Relaxed point defects in YTaN2 (Pnma)

Each is one defect in a periodic cell, named by the atoms that it adds and removes. Nearby atoms may have rearranged, and its site needn't be the most stable one. Unless it was free, the lattice is the bulk crystal's, which may come from another functional.

P in place of one N atom (N47PTa24Y24), relaxed in r2SCAN:
96
Lattice="-5.65 -9.6831 0 0 -19.3661 0 11.2999 9.6831 11.0037" pbc="T T T"
N -1.467 -21.788 0.037
N -1.451 -18.559 0.041
N -1.467 -15.331 0.037
N -1.464 -12.106 0.039
N -1.459 -8.876 0.029
N -1.464 -5.647 0.039
Ta -2.371 -23.401 1.25
Ta -2.375 -20.154 1.246
Ta -2.375 -16.965 1.246
Ta -2.371 -13.717 1.25
Ta -2.372 -10.494 1.239
Ta -2.372 -7.259 1.239
Y 0.505 -18.559 1.524
Y 0.497 -15.316 1.466
Y 0.501 -12.101 1.496
Y 0.508 -8.876 1.494
Y 0.501 -5.651 1.496
Y 0.497 -2.436 1.466
N -0.93 -20.19 2.646
N -0.93 -16.929 2.646
N -0.899 -10.506 2.644
N -0.899 -7.246 2.644
N -0.929 -13.709 2.656
N -0.929 -4.043 2.656
N 1.908 -16.883 2.802
N 1.906 -13.708 2.823
N 1.917 -10.484 2.838
N 1.917 -7.268 2.838
N 1.906 -4.045 2.823
N 1.908 -0.869 2.802
Y 3.468 0.807 3.891
Y 3.337 -15.336 4.005
Y 3.309 -12.117 4.002
Y 3.352 -8.876 4.008
Y 3.309 -5.635 4.002
Y 3.337 -2.416 4.005
Ta 0.434 -20.365 4.196
Ta 0.434 -16.754 4.196
Ta 0.447 -13.707 4.224
Ta 0.474 -10.499 4.239
Ta 0.474 -7.254 4.239
Ta 0.447 -4.045 4.224
P 1.427 -18.559 5.392
N 1.357 -21.851 5.475
N 1.357 -15.267 5.475
N 4.288 -13.726 5.544
N 1.357 -12.098 5.475
N 4.271 -10.517 5.54
N 1.363 -8.876 5.471
N 4.271 -7.235 5.54
N 1.357 -5.654 5.475
N 4.288 -4.027 5.544
N 4.327 -0.814 5.533
N 4.327 2.428 5.533
Ta 5.202 -15.323 6.768
Ta 5.186 -12.118 6.774
Ta 5.121 -8.876 6.803
Ta 5.186 -5.634 6.774
Ta 5.202 -2.43 6.768
Ta 5.191 0.807 6.765
Y 2.317 -13.704 7.004
Y 2.311 -10.493 7.011
Y 2.311 -7.259 7.011
Y 2.317 -4.049 7.004
Y 2.368 -20.24 7.088
Y 2.368 -16.879 7.088
N 3.743 -18.559 8.18
N 3.755 -15.303 8.185
N 3.739 -12.104 8.175
N 3.705 -8.876 8.201
N 3.739 -5.648 8.175
N 3.755 -2.45 8.185
N 6.568 -15.333 8.344
N 6.567 -12.116 8.349
N 6.567 -5.636 8.349
N 6.568 -2.419 8.344
N 6.558 0.807 8.344
N 6.541 -8.876 8.382
Y 5.143 -16.946 9.512
Y 5.145 -13.716 9.507
Y 5.144 -10.494 9.517
Y 5.144 -7.258 9.517
Y 5.145 -4.037 9.507
Y 5.143 -0.807 9.512
Ta 8.019 -12.118 9.768
Ta 8.005 -8.876 9.753
Ta 8.019 -5.634 9.768
Ta 8.016 -2.42 9.751
Ta 8 0.807 9.764
Ta 8.016 4.034 9.751
N 7.103 -13.716 10.964
N 7.104 -10.498 10.973
N 7.104 -7.254 10.973
N 7.103 -4.037 10.964
N 7.1 -0.805 10.967
N 7.1 2.419 10.967
